Relaxed surfaces of Ba16OsTiW6O40 (P1)

Miller indices refer to the conventional cell with roughly a = 9.4 Å, b = 9.4 Å, c = 11.5 Å, alpha = 90.0°, beta = 90.0°, gamma = 75.5°. A slab's termination, or an adsorbate's site, needn't be the most stable one. Unless it was free, the lattice is the bulk crystal's, which may come from another functional.

A (11-1) slab (32 Ba, 80 O, 2 Os, 2 Ti and 12 W atoms), relaxed in r2SCAN with the first 55 atoms held:
128
Lattice="11.4998 0 0 5.7515 13.6554 0 0 0 27.5751" pbc="T T F"
Ti 8.629 5.47 11.275
O 11.53 1.985 11.723
O 8.567 12.813 11.67
O 14.443 12.811 11.664
Ba 2.852 1.892 11.786
O 5.712 2 11.762
Ba 8.649 1.96 11.82
O 4.233 6.462 11.777
O 7.208 6.52 11.784
O 10.05 6.516 11.786
O 13.01 6.463 11.778
O 14.428 9.128 12.02
O 8.586 9.156 12.011
Ba 11.511 13.012 11.957
Ba 11.472 8.749 12.13
Ba 5.744 12.996 12.117
Ba 5.784 8.786 12.154
W 8.715 10.987 12.208
W 14.294 10.971 12.187
O 2.857 4.311 12.877
O 8.639 4.311 12.922
Ba 11.43 4.628 13.086
Ba 5.824 4.651 13.073
O 7.255 11.111 13.302
O 15.755 11.101 13.287
O 10.027 11.149 13.414
O 12.979 11.139 13.392
O 4.431 0.797 14.163
O 7.062 0.791 14.161
O 1.384 0.872 14.176
O 10.103 0.879 14.172
Ba 8.626 7.32 14.267
Ba 14.379 7.479 14.393
O 5.786 7.618 14.53
O 11.468 7.612 14.56
O 5.75 2.813 15.224
W 11.488 1.034 15.34
Ba 2.825 3.19 15.315
Ba 8.669 3.222 15.312
Os 5.751 1.004 15.391
O 11.51 2.887 15.433
Ba 8.581 12.606 15.516
Ba 14.41 12.553 15.538
O 4.387 5.479 15.632
O 7.139 5.503 15.659
O 10.111 5.513 15.697
O 12.874 5.491 15.679
O 8.616 9.898 15.713
O 14.379 9.895 15.702
Ba 5.673 10.063 15.661
Ba 11.579 10.051 15.69
O 11.496 12.807 15.736
O 5.755 12.813 15.798
W 5.726 6.608 16.216
W 11.527 6.618 16.244
O 4.429 10.512 7.941
O 7.073 10.494 7.943
O 12.919 10.548 7.938
O 10.067 10.556 7.946
Ba 2.875 3.487 8.333
O 11.556 3.619 8.348
O 5.695 3.621 8.367
Ba 8.623 3.585 8.368
W 11.494 10.661 9.014
Ba 14.275 12.737 9.012
Ba 8.737 12.763 9.022
Os 5.754 10.689 9.11
O 5.758 12.478 9.113
O 11.506 12.489 9.267
O 1.436 1.515 9.435
O 7.168 1.477 9.436
O 10.08 1.46 9.387
O 2.876 5.988 9.408
O 8.625 5.986 9.352
Ba 8.641 8.717 9.419
Ba 14.359 8.749 9.401
O 5.743 8.776 9.442
O 4.32 1.521 9.471
Ba 5.812 6.014 9.503
Ba 11.439 6.006 9.491
O 11.502 8.774 9.527
W 5.79 2.546 9.938
W 11.456 2.517 9.901
O 10.127 3.921 10.544
O 7.079 10.768 10.514
O 15.909 10.768 10.506
O 7.118 3.937 10.566
O 4.266 4.014 10.603
O 12.995 4.009 10.587
O 13.002 10.802 10.647
O 10.023 10.818 10.662
W 2.871 5.337 11.255
O 4.433 1.207 16.717
O 7.058 1.206 16.727
O 4.412 7.882 16.824
O 12.835 7.903 16.848
O 1.446 1.221 16.872
O 10.099 1.23 16.893
O 7.143 7.935 16.868
O 10.101 7.952 16.888
W 8.627 9.427 17.543
Ti 14.372 9.555 17.589
O 2.913 3.183 17.946
O 8.593 3.196 17.949
O 5.753 5.913 18.035
Ba 2.882 6.005 18.033
Ba 8.621 5.952 17.988
O 7.223 10.474 18.007
O 10.029 10.465 18.023
O 12.87 10.508 18.018
O 15.878 10.506 18.004
Ba 11.522 3.195 18.12
O 11.494 5.938 18.064
O 8.71 13.146 18.135
O 14.32 13.188 18.15
Ba 5.735 3.193 18.172
W 2.81 1.287 18.47
W 8.695 1.328 18.493
Ba 5.699 12.831 18.469
Ba 11.549 12.856 18.554
O 8.603 8.314 19.064
O 14.382 8.31 19.084
Ba 5.62 8.554 19.122
Ba 11.638 8.55 19.144
O 4.308 1.41 19.462
O 7.2 1.43 19.484
O 1.475 1.365 19.624
O 10.032 1.406 19.644

A (001) slab (16 Ba, 40 O, 1 Os, 1 Ti and 6 W atoms), relaxed in r2SCAN with the first 23 atoms held:
64
Lattice="9.3904 0 0 -2.3476 9.0909 0 0 0 26.5279" pbc="T T F"
W 5.353 3.111 11.185
Ba 2.487 5.336 11.489
O 1.753 0.301 11.614
Ba 8.267 0.882 11.588
O 0.391 3.417 11.576
O 7.188 7.309 11.618
O 3.84 7.859 11.575
O 3.66 2.671 11.682
O 5.362 4.869 11.674
O 6.215 2.47 12.698
O 0.169 7.14 12.748
Ba 4.538 0.177 13.045
Ba 7.99 4.657 13.017
Ba 5.102 6.928 13.818
O 9.231 0.075 13.922
Ba 1.661 2.38 13.858
O 3.371 4.699 13.931
O 6.651 0.364 14.771
O 8.321 2.565 14.762
O 0.74 4.975 14.777
O 2.453 7.128 14.783
O 3.388 1.029 15.248
O 6.86 5.572 15.272
Ba 6.764 2.03 8.207
Ba 0.939 6.544 8.208
O -1.048 4.55 8.313
O 2.376 8.974 8.318
O -0.091 2.014 9.185
O 1.533 4.167 9.209
O 3.39 6.564 9.208
O 5.067 8.677 9.188
O 4.96 3.423 9.332
O -0.917 7.984 9.372
Ba 2.758 1.532 9.463
Ba 6.242 6.025 9.466
W -0.162 3.727 9.776
W 3.392 8.312 9.778
O 5.609 1.129 10.473
O 7.354 3.382 10.466
O -0.288 5.765 10.557
O 1.389 7.924 10.558
Os -0.483 7.644 11.155
W 8.331 0.835 15.446
W 2.422 5.383 15.449
Ba 5.365 3.07 15.465
Ba -0.462 7.681 15.493
O 0.758 1.13 16.149
O 2.587 3.537 16.15
O 4.333 5.718 16.185
O 6.131 8.001 16.186
Ti 2.73 1.528 17.078
Ba -0.282 3.853 17.127
W 6.177 6.118 17.075
Ba 3.11 8.504 17.141
O 7.704 1.29 17.157
O 1.845 5.859 17.173
O 4.379 2.006 17.66
O 6.195 4.394 17.668
O -1.536 6.519 17.67
O 0.337 8.899 17.667
O 1.611 2.387 18.413
O 5.181 6.898 18.424
Ba 3.6 4.324 18.544
Ba -2.105 9.063 18.546

A (11-2) slab (48 Ba, 120 O, 3 Os, 3 Ti and 18 W atoms), relaxed in r2SCAN with the first 118 atoms held:
192
Lattice="11.4998 0 0 0.0026 18.722 0 0 0 31.9817" pbc="T T F"
O 2.857 6.919 12.163
O 8.639 6.934 12.205
Ba 5.824 7.305 12.234
Ba 11.43 7.287 12.254
O 1.32 18.115 12.294
O 10.174 18.111 12.291
O 7.22 18.182 12.441
Ba 8.626 10.22 12.466
Ba 2.879 10.411 12.532
O 4.325 18.199 12.453
O 5.786 10.589 12.615
O 11.468 10.593 12.645
O 2.815 1.658 12.749
O 8.692 1.654 12.743
Ba 0.08 13.269 12.894
Ba 5.673 13.271 12.863
Ba 5.76 1.941 12.952
O 2.879 13.126 12.958
O 8.616 13.133 12.967
Ba 11.492 1.98 13.108
W 2.964 0.118 13.866
W 8.543 0.095 13.852
O 2.837 17.048 14.293
O 8.679 17.024 14.311
O 4.387 8.941 14.368
O 1.375 8.968 14.409
O 7.139 8.973 14.386
O 10.111 8.995 14.418
O 4.431 4.037 14.55
O 7.062 4.031 14.55
O 1.384 4.112 14.537
O 10.103 4.117 14.531
W 5.726 10.2 14.541
Ba 5.723 16.704 14.541
W 0.028 10.219 14.564
Ba 0.035 16.747 14.551
O 1.343 11.647 14.695
O 4.404 11.625 14.673
O 7.197 11.693 14.695
O 10.053 11.711 14.708
O 10.004 0.585 14.845
Ba 2.825 6.678 14.835
Ba 8.669 6.706 14.822
W 8.623 13.196 14.83
Ti 2.88 13.328 14.832
O 1.503 0.6 14.855
O 4.276 0.674 14.949
O 7.228 0.657 14.931
O 5.75 6.292 14.875
O 0.01 6.432 15.048
O 7.261 14.432 14.973
O 9.984 14.431 14.973
O 1.459 14.488 14.96
O 4.301 14.485 14.963
Os 5.751 4.643 15.637
W 11.488 4.654 15.58
Ba 2.829 2.75 16.442
O 5.781 10.193 16.419
Ba 8.659 2.707 16.48
Ba 8.603 10.127 16.51
Ba 2.9 10.203 16.519
O 11.463 10.22 16.451
O 0.003 3.039 16.639
O 5.745 3.012 16.582
O 8.608 12.772 16.729
O 2.89 12.786 16.772
Ba 5.682 13.14 16.82
Ba 0.075 13.158 16.8
O 4.422 5.242 16.858
O 7.068 5.245 16.861
O 1.469 5.313 17.007
O 10.073 5.33 17.019
Ba 2.877 16.072 17.033
Ba 8.63 16.264 17.098
O 0.037 16.441 17.181
O 5.719 16.445 17.212
O 2.943 7.507 17.31
O 8.566 7.511 17.315
Ba 11.421 0.401 17.429
O 2.865 0.264 17.534
O 8.627 0.257 17.524
Ba 5.828 0.4 17.461
Ba 0.011 7.794 17.519
Ba 5.743 7.833 17.675
W 2.794 5.948 18.418
W 8.715 5.97 18.433
O 2.928 4.155 18.877
O 8.585 4.179 18.859
O 10.138 14.794 18.935
O 1.39 14.825 18.952
O 4.363 14.848 18.985
O 7.126 14.821 18.975
Ba 11.471 3.835 19.108
Ba 5.783 3.878 19.117
O 1.314 9.884 19.116
O 10.182 9.89 19.116
O 4.354 9.97 19.097
O 7.135 9.964 19.103
W 5.779 16.071 19.131
W 11.477 16.053 19.107
O 10.155 17.477 19.24
O 1.448 17.546 19.261
O 7.094 17.499 19.262
O 4.304 17.563 19.274
W 2.872 0.327 19.397
Ti 8.628 0.459 19.398
O 4.255 6.438 19.411
O 7.254 6.452 19.422
O 0.001 12.144 19.442
Ba 8.576 12.53 19.402
Ba 2.921 12.559 19.389
O 1.509 1.563 19.54
O 4.233 1.562 19.539
O 7.208 1.619 19.526
O 10.049 1.616 19.529
O 1.479 6.51 19.497
O 10.027 6.526 19.515
O 5.761 12.284 19.614
Ba 2.883 4.765 8.124
Ba 8.608 4.795 8.107
O 0.034 4.896 8.085
O 5.724 4.896 8.113
O 8.626 7.276 8.352
O 2.891 7.353 8.403
Ba 11.384 7.604 8.545
Ba 5.859 7.63 8.555
O 10.093 3.102 9.731
O 7.157 3.148 9.8
O 1.441 3.166 9.761
O 4.317 3.19 9.813
W 5.771 4.345 9.929
W 11.471 4.288 9.879
O 1.318 16.911 10.006
O 10.176 16.945 9.995
O 4.308 17.037 9.994
O 7.172 17.03 9.988
O 7.117 5.823 10.136
O 10.129 5.79 10.111
O 1.465 5.89 10.113
O 4.309 5.899 10.136
Ba 3.001 0.829 10.208
Ba 8.499 0.794 10.21
W 2.865 7.439 10.286
Ti 8.629 7.487 10.301
O 0.011 0.48 10.357
O 1.511 8.625 10.482
O 4.225 8.624 10.495
O 7.242 8.625 10.476
O 10.03 8.604 10.48
O 5.754 0.583 10.557
Os 0.004 17.543 11.005
W 5.74 17.505 10.954
O 0.019 4.329 11.778
O 5.727 4.366 11.837
Ba 2.84 4.313 11.921
Ba 8.653 4.352 11.924
Ba 8.607 15.827 11.932
Ba 2.891 15.798 11.974
O 11.49 15.852 12.012
O 5.754 15.876 12.07
W 5.743 10.501 20.148
Os 11.5 10.485 20.195
Ba 2.94 8.537 20.83
Ba 8.555 8.558 20.847
O 0.019 16.032 21.045
Ba 2.873 16.036 21.02
Ba 8.632 16.102 21.038
O 5.73 16.061 21.07
Ba 5.88 0.196 21.203
Ba 11.378 0.181 21.194
O 5.744 8.981 21.294
O 11.499 8.997 21.277
O 8.636 18.546 21.281
O 2.858 18.559 21.253
O 1.357 11.2 21.41
O 10.137 11.2 21.408
O 4.328 11.216 21.546
O 7.182 11.205 21.546
O 2.867 13.417 21.941
O 8.63 13.415 21.928
Ba 5.751 13.514 22.005
Ba 11.499 13.496 22.004
W 2.917 11.776 22.966
W 8.581 11.78 22.965
O 2.808 9.919 23.285
O 8.697 9.924 23.298
Ba 5.749 10.037 23.616
Ba 11.498 10.092 23.677
O 1.448 12.21 23.922
O 10.052 12.219 23.917
O 7.236 12.205 24.049
O 4.262 12.196 24.053

A (11-3) slab (48 Ba, 120 O, 3 Os, 3 Ti and 18 W atoms), relaxed in r2SCAN with the first 104 atoms held:
192
Lattice="11.4998 0 0 5.7536 24.9954 0 0 0 30.506" pbc="T T F"
W 11.49 24.814 12.146
Os 5.754 24.813 12.204
Ti 14.38 14.799 13.246
O 7.261 15.91 13.183
O 9.984 15.909 13.183
O 4.301 15.96 13.164
O 12.959 15.962 13.16
O 1.317 0.634 13.297
O 10.171 0.63 13.294
O 2.815 2.944 13.33
O 8.692 2.94 13.325
W 8.623 14.669 13.268
Ba 14.332 23.099 13.342
O 4.322 0.746 13.437
O 7.217 0.727 13.429
O 4.404 13.095 13.401
O 12.842 13.121 13.419
O 7.197 13.166 13.41
O 10.053 13.186 13.419
Ba 8.662 23.064 13.387
O 5.748 23.383 13.431
Ba 5.76 3.26 13.478
W 5.726 11.67 13.531
O 11.506 23.42 13.482
Ba 11.492 3.327 13.624
O 4.387 10.401 13.592
O 7.139 10.435 13.603
O 12.874 10.435 13.626
O 10.111 10.463 13.631
W 11.527 11.692 13.551
Ba 8.669 8.287 14.446
Ba 2.825 8.261 14.464
O 1.384 5.683 14.639
O 10.103 5.688 14.633
O 5.75 7.888 14.574
W 2.964 1.634 14.71
W 8.543 1.609 14.7
O 4.431 5.612 14.666
O 7.062 5.606 14.667
O 11.51 8.057 14.718
Ba 11.424 20.971 14.741
Ba 5.831 20.975 14.772
Ba 14.377 17.899 14.908
Ba 8.63 18.099 14.938
O 8.63 20.846 14.861
O 14.367 20.854 14.869
O 5.719 18.298 15.016
O 11.537 18.289 14.987
O 8.608 14.598 15.213
Ba 5.682 14.977 15.235
Ba 11.575 14.991 15.212
O 14.39 14.62 15.252
O 5.781 12.006 15.379
O 11.463 12.039 15.406
Ba 2.9 12.034 15.475
Ba 8.603 11.958 15.481
O 8.588 24.946 15.457
O 14.43 24.926 15.479
O 1.503 2.289 15.594
O 10.004 2.273 15.587
Os 5.751 6.407 15.625
W 11.488 6.407 15.566
O 4.276 2.378 15.673
O 7.228 2.359 15.658
Ba 5.786 24.697 15.765
Ba 11.474 24.653 15.764
O 10.052 22.548 16.584
O 13.012 22.498 16.604
O 15.735 22.497 16.603
O 7.21 22.551 16.58
O 4.422 7.219 16.715
O 7.068 7.222 16.717
O 2.943 9.528 16.745
O 8.566 9.533 16.75
W 14.374 21.257 16.689
Ti 8.631 21.387 16.666
Ba 2.829 4.692 16.762
Ba 8.659 4.657 16.807
O 12.968 7.316 16.849
O 7.094 19.709 16.839
O 10.155 19.683 16.822
O 12.947 19.755 16.83
O 15.804 19.774 16.84
O 5.745 4.976 16.851
O 11.503 5.013 16.902
O 10.073 7.335 16.858
Ba 11.511 9.849 16.898
Ba 5.743 9.915 17.045
O 7.126 17.023 17.047
O 10.138 16.989 17.012
O 12.89 17.023 17.024
W 5.779 18.281 16.971
W 11.477 18.258 16.952
O 4.363 17.051 17.051
Ba 8.576 14.849 17.885
Ba 14.42 14.875 17.866
O 11.501 14.477 17.995
W 2.794 8.198 18.12
W 8.715 8.222 18.13
O 10.182 12.201 18.086
O 12.813 12.195 18.087
O 4.354 12.276 18.053
O 7.135 12.272 18.06
O 5.761 14.646 18.138
O 8.625 7.704 8.05
O 2.882 7.789 8.055
Ba 2.878 5.18 8.231
Ba 8.612 5.205 8.217
O 5.721 5.328 8.199
O 11.532 5.325 8.181
Ba 5.873 8.08 8.175
Ba 11.372 8.06 8.173
W 2.867 8.176 9.895
Ti 8.629 8.21 9.947
O 4.221 9.398 9.895
O 7.25 9.381 9.92
O 10.017 9.363 9.93
O 13.015 9.393 9.894
O 10.12 6.544 10.021
O 7.121 6.574 10.035
O 12.972 6.649 10.005
O 4.294 6.661 10.015
O 10.097 3.828 10.107
O 1.439 3.904 10.123
W 11.469 5.019 10.051
W 5.772 5.07 10.079
O 4.313 3.932 10.159
O 7.151 3.876 10.152
Ba 2.975 1.596 11.022
Ba 8.523 1.56 11.029
O 11.508 1.295 11.182
O 7.07 23.994 11.322
O 15.924 24.015 11.312
O 10.064 24.137 11.285
O 12.919 24.129 11.281
O 5.753 1.497 11.371
Ba 8.628 11.346 11.425
O 14.374 14.159 11.436
Ba 2.877 11.465 11.473
O 8.621 14.205 11.459
Ba 5.671 14.513 11.485
Ba 11.584 14.518 11.486
O 5.787 11.796 11.647
O 11.469 11.797 11.668
Ba 5.803 8.424 11.846
O 5.72 5.447 11.947
O 11.522 5.404 11.908
O 2.866 8.025 11.863
O 8.635 7.973 11.945
Ba 11.448 8.409 11.87
Ba 2.849 5.383 12.037
Ba 8.645 5.398 12.042
Ba 5.883 21.447 18.496
Ba 11.38 21.429 18.49
O 8.636 21.124 18.617
O 14.358 21.133 18.594
Ba 14.373 18.592 18.827
Ba 8.631 18.659 18.829
O 2.92 6.463 18.868
O 8.597 6.477 18.86
O 11.519 18.617 18.876
O 5.729 18.65 18.894
Ba 11.504 6.536 18.996
Ba 5.749 6.638 19.003
O 4.241 8.835 19.037
O 7.268 8.846 19.045
W 5.743 12.998 18.988
Os 11.499 12.999 19.038
O 10.015 8.927 19.13
O 12.991 8.905 19.121
Ba 2.908 11.354 20.069
Ba 8.584 11.367 20.077
O 10.11 13.925 20.116
O 12.888 13.925 20.118
O 4.321 13.938 20.237
O 7.187 13.932 20.24
O 8.62 16.203 20.202
O 14.378 16.206 20.214
Ba 5.75 16.314 20.241
Ba 11.499 16.295 20.238
O 5.746 11.708 20.399
O 11.5 11.744 20.398
W 8.589 14.801 21.525
W 14.407 14.796 21.526
O 8.695 13.04 22.226
O 14.309 13.031 22.217
O 10.048 15.42 22.387
O 12.952 15.412 22.394
Ba 5.749 13.212 22.482
Ba 11.496 13.284 22.535
O 4.267 15.407 22.5
O 7.23 15.416 22.497
